Relaxed surfaces of MoTiHf2C4 (P2/m)

Miller indices refer to the conventional cell with roughly a = 5.5 Å, b = 3.2 Å, c = 5.5 Å, beta = 109.5°. A slab's termination, or an adsorbate's site, needn't be the most stable one. Unless it was free, the lattice is the bulk crystal's, which may come from another functional.

A (111) slab (16 C, 8 Hf, 4 Mo and 4 Ti atoms), relaxed in r2SCAN:
32
Lattice="6.3345 0 0 -0.0094 6.3449 0 0 0 21.8038" pbc="T T F"
C 3.078 3.196 7.498
C 0.052 6.334 7.519
C 3.077 6.336 7.518
Hf 4.755 1.592 7.569
C 0.053 3.197 7.562
Hf 4.738 4.764 7.577
Ti 1.564 1.595 7.678
Mo 1.541 4.767 7.756
C 1.535 1.598 9.729
C 1.528 4.755 9.711
Hf 3.192 0.014 9.812
C 4.801 1.594 9.753
Ti 6.305 3.147 9.818
Hf 3.196 3.158 9.815
C 4.788 4.756 9.78
Mo 6.29 0.035 9.856
Mo 4.794 1.545 11.948
Hf 1.558 1.566 11.992
C 6.287 3.168 12.024
Hf 1.544 4.766 11.989
Ti 4.771 4.778 11.986
C 3.213 3.169 12.093
C 3.205 6.326 12.075
C 6.274 6.331 12.051
Mo 3.199 3.158 14.048
Ti 3.177 6.33 14.126
Hf 0.002 3.16 14.227
C 4.688 4.727 14.242
Hf 6.32 6.332 14.235
C 1.664 1.589 14.286
C 4.689 1.59 14.285
C 1.663 4.728 14.306

A (111) slab with H added as an adsorbate (16 C, 1 H, 8 Hf, 4 Mo and 4 Ti atoms), relaxed in r2SCAN with the first 16 atoms held:
33
Lattice="6.3345 0 0 -0.0094 6.3449 0 0 0 21.8038" pbc="T T F"
C 3.078 3.196 6.248
Hf 4.755 1.592 6.319
C 0.053 3.197 6.312
Hf 4.738 4.764 6.327
C 0.052 6.334 6.269
C 3.077 6.336 6.268
Ti 1.564 1.595 6.428
Mo 1.541 4.767 6.506
C 1.535 1.598 8.479
C 4.801 1.594 8.503
C 1.528 4.755 8.461
C 4.788 4.756 8.53
Hf 3.192 0.014 8.562
Mo 6.29 0.035 8.606
Ti 6.305 3.147 8.568
Hf 3.196 3.158 8.565
Hf 1.543 1.567 10.727
Mo 4.774 1.563 10.705
Hf 1.55 4.767 10.74
Ti 4.771 4.778 10.722
C 3.209 3.166 10.83
C 6.291 3.185 10.775
C 3.19 6.325 10.821
C 6.268 6.33 10.801
Ti 3.198 0.023 12.84
Mo 3.23 3.096 12.78
Hf 6.282 0.011 12.955
C 1.668 1.59 13.03
C 4.68 1.582 13.046
Hf 6.304 3.147 12.953
C 4.676 4.712 12.999
C 1.643 4.736 13.123
H 1.665 5.033 14.202

A (111) slab with S added as an adsorbate (16 C, 8 Hf, 4 Mo, 1 S and 4 Ti atoms), relaxed in r2SCAN with the first 16 atoms held:
33
Lattice="6.3345 0 0 -0.0094 6.3449 0 0 0 21.8038" pbc="T T F"
C 3.078 3.196 6.248
Hf 4.755 1.592 6.319
C 0.053 3.197 6.312
Hf 4.738 4.764 6.327
C 0.052 6.334 6.269
C 3.077 6.336 6.268
Ti 1.564 1.595 6.428
Mo 1.541 4.767 6.506
C 1.535 1.598 8.479
C 4.801 1.594 8.503
C 1.528 4.755 8.461
C 4.788 4.756 8.53
Hf 3.192 0.014 8.562
Mo 6.29 0.035 8.606
Ti 6.305 3.147 8.568
Hf 3.196 3.158 8.565
Mo 4.799 1.548 10.684
Hf 1.547 1.564 10.742
Ti 4.78 4.776 10.741
C 3.22 3.16 10.82
C 6.295 3.164 10.785
Hf 1.537 4.762 10.778
C 3.203 6.322 10.821
C 6.274 6.332 10.813
Mo 3.282 3.082 12.758
Ti 3.225 0.01 12.852
C 4.689 4.707 12.939
C 1.707 1.586 13.016
Hf 0.017 3.158 13.043
C 1.713 4.73 13.023
Hf 6.312 6.339 13.039
C 4.718 1.579 13.061
S 1.208 4.785 14.756

A (111) slab with S added as an adsorbate (16 C, 8 Hf, 4 Mo, 1 S and 4 Ti atoms), relaxed in r2SCAN with the first 16 atoms held:
33
Lattice="6.3345 0 0 -0.0094 6.3449 0 0 0 21.8038" pbc="T T F"
C 3.078 3.196 6.248
Hf 4.755 1.592 6.319
C 0.053 3.197 6.312
Hf 4.738 4.764 6.327
C 0.052 6.334 6.269
C 3.077 6.336 6.268
Ti 1.564 1.595 6.428
Mo 1.541 4.767 6.506
C 1.535 1.598 8.479
C 4.801 1.594 8.503
C 1.528 4.755 8.461
C 4.788 4.756 8.53
Hf 3.192 0.014 8.562
Mo 6.29 0.035 8.606
Ti 6.305 3.147 8.568
Hf 3.196 3.158 8.565
Hf 1.549 1.567 10.744
Mo 4.815 1.558 10.721
Hf 1.532 4.763 10.719
Ti 4.771 4.781 10.746
C 3.201 3.182 10.821
C 6.276 3.162 10.78
C 3.205 6.327 10.821
C 6.266 6.339 10.818
Mo 3.146 3.199 12.764
Ti 3.153 6.314 12.863
C 1.682 1.609 12.985
C 4.664 4.738 12.97
Hf 0.018 6.314 13.048
C 4.606 1.612 13.084
Hf 0.008 3.172 13.058
C 1.634 4.743 13.076
S 5.267 1.544 14.788
